Relaxed structures from a DFT study of randomly placed interstitial O atoms in RhSi (Pnma); 6.0 per 100 lattice sites

They can include metastable forms, forms that only their symmetry keeps from distorting, and reference structures, such as a clean host or a free molecule. Many lattices were held, and may come from another functional. Learned potentials proposed many of the starting structures, and made any amorphous part.

A periodic cell (12 O, 100 Rh and 100 Si atoms), relaxed in PBEsol with the lattice free:
212
Lattice="-5.5393 12.6295 -0.0351 -11.1247 -6.3169 -6.4942 -5.5162 -3.1829 12.9328" pbc="T T T"
Si -14.948 2.254 -6.248
Rh -11.097 -5.399 -5.297
Rh -11.087 -2.251 -5.109
Rh -13.887 7.235 -4.799
Rh -13.869 0.709 -4.677
Rh -13.886 3.672 -4.65
Rh -13.865 -2.304 -4.504
Si -12.367 5.471 -4.323
Si -17.662 5.521 -3.984
Si -12.11 8.686 -3.794
Si -12.132 -3.914 -3.689
Si -12.123 2.249 -3.713
Si -12.189 -0.767 -3.577
O -11.023 5.473 -3.162
Si -10.108 -5.523 -3.084
Si -10.111 7.056 -3.116
Si -10.105 0.658 -2.967
Si -10.063 3.895 -2.986
Si -15.615 3.964 -2.961
Si -10.059 -2.389 -2.845
Rh -13.913 5.604 -2.319
Rh -8.332 -4.087 -2.195
Rh -8.339 2.052 -2.115
Rh -13.891 2.35 -2.113
Rh -13.89 -4.019 -1.957
Si -15.612 0.795 -2.041
Rh -8.365 5.676 -2.027
Rh -8.354 8.624 -2.011
Rh -13.896 -0.871 -1.88
Rh -8.328 -0.83 -1.94
Rh -16.702 5.644 -1.553
Rh -11.094 2.361 -1.48
Rh -11.089 8.48 -1.473
Rh -11.136 -4.065 -1.447
Rh -11.137 -0.787 -1.302
Rh -5.532 2.38 -1.163
Rh -5.551 5.357 -1.211
Rh -5.501 -0.722 -1.132
Rh -16.637 2.747 -1.141
Si -7.309 3.867 -1.059
Rh -11.053 5.526 -1.07
Si -12.682 3.991 -0.967
Si -7.047 -2.462 -0.774
Si -12.864 7.006 -0.573
Si -12.844 -2.45 -0.459
Si -1.715 0.821 -0.493
Si -12.905 0.876 -0.485
Si -7.279 7.059 -0.5
Si -12.867 -5.555 -0.366
Si -7.272 0.748 -0.356
O -13.838 -7.184 -0.297
Si -7.295 10.063 -0.341
Si -18.398 3.958 -0.121
Si -9.326 2.314 0.137
Si -15.043 5.424 0.085
Si -9.398 -4.189 0.157
Si -14.923 -4.009 0.298
O -8.254 -2.943 0.302
O -8.36 3.795 0.32
O -13.852 4.02 0.293
Si -9.421 8.619 0.3
Si -9.532 -0.645 0.428
Si -14.897 2.511 0.415
Si -3.798 2.471 0.427
Si -3.825 5.46 0.387
Si -14.906 -0.814 0.485
Si -3.707 -0.81 0.495
Si -9.328 5.446 0.46
Rh -5.51 7.031 1.013
Rh -11.086 -2.628 1.11
Rh -11.138 1.188 1.124
Rh -11.121 -5.599 1.248
Rh -5.482 -2.286 1.242
Rh -11.125 7.059 1.187
Rh -16.634 -2.534 1.281
Rh -16.601 0.898 1.288
Rh -5.52 10.011 1.328
Rh -5.535 0.889 1.359
Rh -16.623 4.035 1.449
Rh -5.535 4.019 1.533
Rh -11.039 4.09 1.558
Rh -13.903 6.836 1.651
Rh -13.877 0.948 1.849
Rh -2.738 0.928 1.814
Rh -8.264 7.043 1.828
Rh -13.856 -2.448 1.852
Rh -8.348 0.94 1.865
Rh -8.263 10.025 1.875
Rh -13.886 -5.319 2.01
Si -12.232 -0.744 2.026
Rh -8.289 -1.965 2.061
Rh -19.406 3.71 2.155
Rh -13.888 3.978 2.395
Rh -8.289 4.085 2.366
Si -7.113 -3.968 2.5
Si -17.627 -0.815 2.714
Si -12.114 -3.904 2.815
Si -17.731 5.579 2.848
Si -6.533 -0.684 2.888
Si -17.616 2.329 2.923
Si -12.14 2.422 2.949
Si -6.617 2.381 2.929
Si -12.092 5.617 2.904
Si -6.535 5.567 3.032
Si -6.53 8.703 3.032
O -5.57 7.143 3.077
O -11.075 8.482 3.164
O -11.081 -0.703 3.339
Si -10.117 -5.408 3.437
Si -15.62 -2.42 3.49
Si -10.068 -2.262 3.501
Si -4.426 -2.274 3.543
Si -10.082 0.833 3.46
Si -4.465 0.839 3.529
Si -15.675 -5.447 3.589
Si -15.603 0.7 3.579
Si -9.859 7.226 3.582
Si -4.498 3.903 3.679
Si -15.664 3.987 3.858
Si -10.104 4.013 3.911
Rh -2.739 -0.706 4.113
Si -15.399 -8.713 4.289
Rh -13.84 6.14 4.335
Rh -13.903 -6.868 4.509
Rh -13.885 -3.882 4.512
Rh -13.91 -0.89 4.505
Rh -8.342 -3.664 4.568
Rh -8.367 -0.733 4.598
Rh -19.409 2.148 4.578
Rh -13.876 2.094 4.587
Rh -8.366 2.212 4.595
Rh -8.246 5.669 4.638
Rh -8.262 8.813 4.638
Rh -11.088 -3.848 5.005
Rh -16.676 -0.939 5.02
Rh -16.667 -3.896 5.108
Rh -5.521 -0.723 5.061
Rh -16.624 5.811 5.094
Rh -11.03 5.916 5.079
Rh -16.655 2.221 5.155
Rh -11.098 2.178 5.197
Rh -5.564 2.247 5.173
Rh -11.026 8.926 5.241
Rh -16.652 -6.827 5.267
Rh -11.132 -0.822 5.369
Rh -5.517 5.239 5.37
Si -18.387 3.993 5.83
O -13.78 4.937 5.9
Si -12.841 -2.402 6.015
Si -18.397 0.614 6.029
Si -12.794 -5.401 6.101
Si -18.388 -2.413 6.054
Si -7.22 -2.208 6.065
Si -12.861 0.639 6.122
Si -7.289 0.77 6.147
Si -7.359 3.861 6.074
Si -7.119 7.177 6.073
Si -12.749 7.398 6.069
Si -12.826 3.57 6.161
Si -14.905 -3.982 6.749
Si -14.915 -0.955 6.714
Si -14.866 -6.966 6.808
Si -9.33 -3.929 6.773
Si -9.261 5.688 6.788
Si -9.319 -0.807 6.893
Si -14.992 2.228 6.885
Si -20.416 2.25 6.903
Si -9.376 2.362 6.882
Si -9.272 8.682 6.886
Si -14.902 5.583 7.02
Rh -11.011 4.277 7.44
Rh -11.043 -2.507 7.491
Si -3.824 -0.825 7.546
Rh -16.651 4.101 7.483
Rh -5.465 -2.438 7.611
Rh -16.635 0.449 7.564
Rh -16.613 -2.509 7.711
Rh -11.061 -5.398 7.823
Rh -5.543 0.764 7.825
Rh -11.052 7.224 7.808
Rh -11.118 0.532 7.86
Rh -13.826 -2.478 8.276
Rh -8.283 4.05 8.319
Rh -13.843 7.265 8.333
Rh -13.822 -5.434 8.358
Rh -8.23 -2.34 8.363
Rh -13.874 0.579 8.351
Rh -8.333 0.783 8.4
Rh -13.836 3.754 8.38
Rh -8.251 7.098 8.405
O -10.955 3.208 9.14
Si -12.226 5.557 9.168
Si -12.109 -0.992 9.298
Si -12.244 2.14 9.27
Si -6.633 2.385 9.309
Si -12.117 -3.945 9.396
Si -6.581 -0.764 9.435
O -11.022 -2.445 9.549
Si -12.09 8.664 9.461
O -5.651 -2.365 9.652
Si -10.043 7.05 10.05
Si -10.069 -5.536 10.137
Si -10.083 0.718 10.076
Si -9.89 3.853 10.25
Si -9.54 -2.393 10.498
Rh -8.29 5.442 10.944
Rh -8.291 2.336 11.022
Rh -8.263 -4.211 11.093
Rh -8.281 -0.56 11.062
Rh -11.078 5.44 11.503
Rh -11.059 8.392 11.795
Si -7.236 0.889 12.685

A periodic cell (12 O, 100 Rh and 100 Si atoms), relaxed in PBEsol with the lattice free:
212
Lattice="11.1168 -0.0332 6.5293 5.5684 0.0402 -13.0757 -0.0147 15.5857 -0.0554" pbc="T T T"
Rh 5.627 7.03 -11.864
Rh 5.6 3.862 -11.762
Rh 5.556 10.166 -11.81
Rh 5.559 13.4 -11.755
Rh 5.583 0.799 -11.722
Rh 8.381 7.058 -11.189
Rh 8.335 10.115 -11.228
Rh 8.382 13.209 -11.192
Rh 8.331 0.813 -11.107
Rh 8.37 3.893 -11.129
Si 4.5 11.769 -10.366
Si 4.528 5.461 -10.279
Si 4.577 8.514 -10.343
Si 4.636 2.389 -10.245
Si 10.09 5.523 -10.238
Si 10.05 8.563 -10.222
Si 10.094 11.672 -10.212
Si 10.064 14.755 -10.183
Si 10.068 2.391 -10.14
Si 4.57 14.945 -10.148
Si 6.618 7.018 -9.585
Si 6.572 10.133 -9.553
Si 6.608 3.979 -9.53
Si 6.624 13.262 -9.544
Si 6.606 0.844 -9.329
Si 12.484 13.15 -8.875
Rh 8.32 14.805 -8.668
Rh 8.317 5.55 -8.566
Rh 8.369 11.572 -8.636
Rh 8.318 2.468 -8.521
Rh 8.322 8.567 -8.547
Rh 5.548 2.587 -7.955
Rh 5.526 5.522 -8.045
Rh 5.543 8.521 -8.046
Rh 5.567 11.719 -8.005
Rh 11.067 2.48 -7.877
Rh 11.082 5.512 -7.936
Rh 11.118 8.448 -7.938
Rh 5.552 14.719 -7.914
Si 3.847 10.137 -7.823
Rh 11.158 11.369 -7.811
Rh 11.079 15.027 -7.729
Si 14.931 13.17 -7.471
Si 9.722 13.189 -7.357
Si 3.8 0.982 -7.111
Si 3.781 6.998 -7.088
Si 9.25 0.84 -7.038
Si 9.321 4.014 -6.994
Si 15.04 6.926 -6.995
Si 14.972 10.02 -6.959
Si 3.816 13.234 -7.016
Si 14.929 3.839 -6.908
Si 3.731 3.906 -6.917
Si 9.361 7.038 -6.946
Si 9.347 10.07 -6.95
Si 14.953 0.834 -6.848
O 2.793 10.154 -6.436
O 8.291 13.333 -6.367
Si 7.269 2.525 -6.274
Si 12.856 5.438 -6.298
Si 7.24 5.564 -6.323
Si 12.88 8.411 -6.267
Si 7.254 8.598 -6.298
Si 7.303 11.622 -6.307
Si 12.806 2.418 -6.241
Si 12.876 11.381 -6.241
O 13.988 12.652 -6.182
Si 7.156 14.743 -6.202
Si 12.774 14.959 -6.117
Rh 5.461 1.082 -5.592
Rh 5.556 7.123 -5.58
Rh 11.042 0.967 -5.355
Rh 5.557 12.95 -5.37
Rh 11.061 4.029 -5.344
Rh 5.472 4.12 -5.347
Rh 11.142 6.97 -5.279
Rh 11.151 9.959 -5.25
Rh 11.155 13.107 -5.257
Rh 5.589 10.031 -5.161
Rh 8.238 0.84 -4.839
Rh 2.816 7.272 -4.844
Rh 13.909 0.944 -4.686
Rh 13.896 3.924 -4.729
Rh 8.252 4.109 -4.691
Rh 13.94 6.866 -4.732
Rh 8.35 7.076 -4.746
Rh 13.924 9.888 -4.677
Rh 8.367 10.052 -4.697
Rh 2.799 13.131 -4.712
Rh 2.739 4.296 -4.459
Rh 13.919 13.665 -4.478
Rh 2.682 0.493 -4.412
Rh 2.84 10.162 -4.364
Si 4.592 14.798 -4.4
Rh 8.373 12.986 -4.326
Si 4.066 2.366 -4.079
Si 9.819 2.445 -4.013
Si 10.095 14.845 -4.022
Si 10.028 5.472 -3.683
Si 10.063 8.504 -3.702
Si 10.143 11.521 -3.714
Si 4.528 8.548 -3.593
Si 4.547 11.71 -3.631
O 5.46 6.876 -3.522
Si 4.538 5.362 -3.424
Si 6.677 0.938 -3.094
Si 12.176 0.84 -3.034
O 5.544 2.352 -3.043
Si 6.561 3.902 -3.027
Si 12.142 3.871 -3.044
Si 12.116 6.896 -3.027
Si 6.581 10.091 -2.999
Si 12.272 10.066 -2.957
Si 12.093 13.271 -3.027
O 5.387 15.407 -3.034
O 11.104 2.344 -2.813
Si 6.895 13.278 -2.607
Rh 8.509 15.17 -2.393
Rh 13.962 2.4 -2.335
Si 6.607 6.936 -2.198
Rh 13.887 8.251 -2.243
Rh 13.896 11.943 -2.237
Rh 8.302 2.489 -2.144
Rh 13.871 5.318 -2.013
Rh 2.801 8.502 -1.956
Rh 8.31 8.534 -2.009
Rh 8.374 11.445 -1.978
Rh 2.781 11.788 -1.951
Rh 13.91 14.912 -1.95
Rh 2.729 2.193 -1.886
Rh 8.354 5.341 -1.93
Rh 2.847 5.233 -1.76
Rh 2.716 14.756 -1.846
Rh 11.11 8.546 -1.481
Rh 11.224 14.829 -1.504
Rh 11.113 5.41 -1.407
Rh 11.134 11.6 -1.439
Rh 5.563 11.699 -1.449
Rh 5.633 5.061 -1.173
Rh 5.534 8.805 -1.25
Si 9.428 13.343 -1.106
Rh 5.583 14.703 -1.115
Rh 5.521 2.145 -0.935
Si 9.716 0.818 -0.668
Rh 11.121 2.572 -0.723
Si 3.891 6.951 -0.463
Si 9.36 6.983 -0.477
Si 9.453 10.049 -0.387
Si 3.747 10.181 -0.4
Si 3.806 13.219 -0.384
Si 3.815 3.718 -0.266
Si 9.338 3.914 -0.276
Si 3.804 0.683 -0.238
O 13.727 2.377 -0.22
Si 12.876 8.609 0.081
O 8.214 0.777 0.181
Si 12.855 11.663 0.203
Si 12.81 5.512 0.307
Si 1.775 8.529 0.294
Si 7.311 8.576 0.292
Si 7.309 11.491 0.253
O 8.604 13.9 0.271
Si 12.85 14.748 0.283
Si 1.732 2.275 0.402
Si 1.808 5.401 0.428
Si 1.686 11.695 0.359
Si 1.728 14.775 0.371
Si 7.255 2.288 0.529
Si 7.316 5.421 0.467
Si 7.163 14.754 0.57
Rh 5.63 12.917 1.048
Rh 11.127 7.187 1.082
Si 12.644 2.314 1.164
Rh 5.579 7.068 1.245
Rh 5.551 10.07 1.334
Rh 11.179 10.142 1.286
Rh 11.076 0.511 1.391
Rh 5.563 3.881 1.439
Rh 11.16 13.132 1.355
Rh 11.086 4.065 1.492
Rh 5.522 0.716 1.551
Rh 8.356 10.03 1.845
Rh 8.338 3.829 1.939
Rh 8.333 7.088 1.877
Rh 8.375 12.932 2.123
Rh 8.301 0.712 2.24
Si 9.952 5.608 2.762
Si 10.074 8.603 2.83
Si 10.097 2.285 2.897
Si 10.146 11.571 2.874
Si 9.979 14.653 2.916
O 5.593 13.313 3.084
Si 12.257 7.396 3.307
Si 6.566 9.944 3.536
Si 6.575 3.891 3.632
Si 6.61 6.938 3.557
Si 12.189 13.24 3.575
Si 12.104 0.639 3.719
Si 12.186 3.782 3.739
O 11.255 6.127 3.724
Si 12.215 10.165 3.682
Si 6.507 0.815 3.755
Rh 8.354 11.243 4.393
Rh 8.32 5.372 4.526
Rh 8.366 8.366 4.547
Rh 8.31 2.361 4.603
Rh 8.258 14.985 4.633
Rh 11.09 2.194 5.224
Rh 11.145 8.661 5.168
Rh 11.127 11.666 5.159
Rh 11.037 14.753 5.203
Rh 11.13 5.112 5.441

A periodic cell (12 O, 100 Rh and 100 Si atoms), relaxed in PBEsol with the lattice free:
212
Lattice="5.554 -9.4061 -6.4998 -11.1347 -9.4058 -0.0234 -5.5764 6.2496 -12.9875" pbc="T T T"
Rh -11.233 -11.806 -18.666
Rh -5.611 -8.872 -18.107
Rh -2.79 -5.227 -17.629
Rh -2.77 -2.275 -17.594
Rh -8.429 -9.028 -17.456
Rh -8.276 -11.893 -17.032
Si -6.872 -7.194 -16.882
Si -6.61 -3.678 -16.662
O -5.526 -6.206 -16.625
Si -1.014 -3.856 -16.569
O -11.006 -11.796 -16.536
Si -12.144 -10.339 -16.538
Si -6.591 -10.322 -16.48
Si -4.49 -2.241 -15.958
Si -10.07 -5.461 -15.909
Si -4.501 0.748 -15.886
Si -10.148 -8.702 -15.823
Si -4.408 -8.725 -15.796
Si -4.529 -5.493 -15.486
Si -9.832 -11.87 -15.198
Rh -8.365 -7.073 -15.108
Rh -2.728 -6.848 -15.108
Rh -8.332 -13.873 -15.037
Rh -13.938 -7.12 -15.022
Rh -2.794 -3.867 -14.962
Rh -8.346 -3.819 -15.038
Rh -8.346 -0.884 -14.887
Rh -2.771 -0.807 -14.917
Rh -8.363 -10.036 -14.767
Rh -11.149 -6.982 -14.415
Rh -11.163 -4.035 -14.352
Rh -5.569 -3.677 -14.381
Rh -5.566 -10.304 -14.288
Rh 0.005 -7.109 -14.349
Rh -5.574 -0.733 -14.315
Rh -5.601 2.251 -14.317
Si -1.699 -8.706 -14.164
Rh 0.03 -4.227 -14.207
Rh -11.074 -1.017 -14.158
Rh -11.165 -10.063 -14.15
Rh -5.472 -7.422 -14.083
Si -6.847 -5.557 -13.861
O -8.162 -12.78 -13.369
Si -12.951 -8.565 -13.438
Si -12.865 -5.554 -13.361
Si -1.726 -2.419 -13.446
Si -7.365 0.753 -13.362
Si -7.353 -8.53 -13.264
Si -1.769 -5.577 -13.344
Si -7.343 -2.394 -13.345
Si -7.353 3.925 -13.304
Si -7.32 -11.356 -13.084
O -8.315 -5.517 -12.866
O -2.75 -8.742 -12.786
Si -14.969 -3.92 -12.759
Si -3.813 -10.202 -12.723
Si -9.397 -7.009 -12.737
Si -9.406 -3.982 -12.742
Si -3.837 -4.004 -12.702
O -13.881 -2.407 -12.659
Si -3.885 2.424 -12.712
Si -3.791 -7.158 -12.559
Si 1.685 -7.119 -12.599
Si -3.832 -0.803 -12.599
Si -9.453 -13.394 -12.451
Si -9.349 -0.901 -12.494
Si -9.537 -10.121 -12.449
Si -9.399 2.443 -12.436
Rh -11.175 -8.333 -11.851
Rh -0.038 -2.566 -11.82
Rh -5.524 -5.545 -11.679
Rh -11.098 -5.426 -11.697
Rh -5.562 -2.466 -11.733
Rh -5.618 0.8 -11.7
Rh -5.568 4.017 -11.665
Rh -5.539 -11.649 -11.595
Rh -5.552 -8.714 -11.55
Rh -0.066 -8.505 -11.591
Rh -0.034 -5.568 -11.614
Rh -11.096 -2.488 -11.602
Rh -2.787 -11.67 -11.166
Rh -13.934 -5.454 -11.167
Rh -2.798 -2.564 -11.165
Rh -2.844 0.987 -11.179
Rh -8.401 -14.909 -11.054
Rh -2.783 -5.559 -11.093
Rh -8.34 -2.593 -11.133
Rh -8.382 0.753 -11.063
Rh -8.379 -8.542 -11.043
Rh -8.383 -11.58 -10.876
Rh -8.278 -5.548 -10.816
Si -1.287 -0.75 -10.842
Rh -2.771 -8.591 -10.706
Si -6.597 -0.879 -10.28
Si -6.676 2.414 -10.304
Si -12.212 -7.02 -10.179
Si -6.682 -13.186 -10.06
Si -1.043 -10.181 -10.097
Si -6.559 -7.088 -10.085
Si -12.153 -4.044 -10.076
Si -6.568 -3.976 -10.125
Si -1.06 -3.928 -10.106
Si -6.634 -16.149 -10.035
Si -6.627 -10.144 -10.003
Si -1.07 -7.012 -10.008
O -11.242 -10.166 -9.552
Si -4.538 -14.731 -9.458
Si -10.129 -8.71 -9.466
Si -4.541 -2.407 -9.504
Si -4.619 0.778 -9.487
Si -4.578 3.807 -9.464
Si -10.174 -11.675 -9.361
Si -4.515 -11.709 -9.384
Si -10.055 -5.559 -9.354
Si -4.517 -5.462 -9.376
Si 0.972 -5.428 -9.356
Si -10.155 -2.523 -9.382
Si 1.018 -8.548 -9.291
Si -4.543 -8.65 -9.221
Rh -2.904 -0.754 -8.98
Rh -2.81 -13.225 -8.745
Rh -8.364 -1.116 -8.705
Rh -8.433 -13.259 -8.428
Rh -2.783 -10.269 -8.353
Rh -8.374 -10.214 -8.372
Rh -8.339 -7.194 -8.407
Rh -2.803 -6.915 -8.373
Rh 2.75 -6.817 -8.403
Rh -8.322 -3.961 -8.425
Rh -2.779 -3.828 -8.401
Rh -2.805 2.138 -8.433
Rh -11.139 -7.136 -8.033
Rh -5.541 -16.252 -7.917
Rh -0.016 -10.127 -7.869
Rh -5.563 -7.034 -7.86
Rh -11.122 -4.14 -7.872
Rh -5.548 -3.84 -7.896
Rh -5.6 -0.887 -7.879
Rh -5.627 -13.259 -7.783
Rh -5.554 -10.262 -7.753
Rh -0.023 -6.989 -7.804
Rh -0.041 -3.843 -7.832
Rh 0.036 -13.04 -7.566
Rh -11.141 -10.252 -7.428
Si 3.831 -8.582 -7.221
Si -7.37 -5.544 -6.975
Si -1.836 0.59 -6.975
Si -7.276 -14.804 -6.851
Si -7.307 -11.771 -6.851
Si -7.197 -8.666 -6.92
Si -1.768 -8.563 -6.916
Si -1.742 -5.416 -6.85
Si -7.304 -2.366 -6.906
O -2.989 -0.817 -6.856
Si -1.638 -14.803 -6.764
Si -1.776 -11.701 -6.761
Si -12.788 -5.828 -6.782
Si -1.795 -2.313 -6.758
O -2.73 -13.323 -6.668
Si -3.811 -16.508 -6.252
Si 1.786 -9.995 -6.236
Si -9.426 -7.071 -6.209
Si -3.817 -7.009 -6.185
Si 1.789 -7.02 -6.177
Si -9.384 -3.871 -6.169
Si -3.834 -3.89 -6.166
Si -9.364 -10.381 -6.059
Si -3.813 -10.09 -6.102
Si 1.732 -4.005 -6.137
O -8.693 -8.762 -5.771
Si -4.014 -13.377 -5.494
Rh -11.554 -7.801 -5.507
Rh -5.557 -5.476 -5.509
Si -4.001 -0.734 -5.439
Rh 0.04 -11.306 -5.293
Rh -5.547 -11.629 -5.189
Rh -5.527 -8.489 -5.155
Rh 0.015 -8.441 -5.24
Rh 0.043 -5.526 -5.203
Rh -11.156 -5.151 -5.153
Rh -5.594 -2.427 -5.164
Rh -5.574 -15.128 -5.128
Rh -0.019 -2.558 -5.145
Rh -8.359 -5.502 -4.682
Rh -8.339 -11.918 -4.616
Rh -2.761 -8.45 -4.598
Rh -2.755 -5.503 -4.614
Rh 2.833 -5.549 -4.582
Rh -2.748 -11.485 -4.491
Rh -2.806 -2.545 -4.451
Rh -2.833 0.986 -4.355
O -10.972 -9.103 -4.019
Rh -8.105 -8.416 -3.809
Si -6.549 -13.356 -3.717
Si -6.621 -10.213 -3.671
Si -6.64 -3.925 -3.714
Si -1.054 -6.991 -3.6
Si -1.06 -4.041 -3.588
Si -1.024 -0.913 -3.632
Si -6.491 -6.855 -3.531
O -5.504 -5.336 -3.434
Si -4.525 -8.601 -2.916
Si 0.98 -2.497 -2.945
Si -4.551 -2.38 -2.834
Si -10.083 -8.666 -2.577
Rh -8.374 -10.55 -2.068
Si -4.384 -5.435 -2.103
Rh -2.798 -0.861 -2.004
Rh -8.28 -6.606 -1.904
Rh -2.75 -3.848 -1.854
Rh -0.014 -1.041 -1.333
Si -7.352 -8.661 -1.163
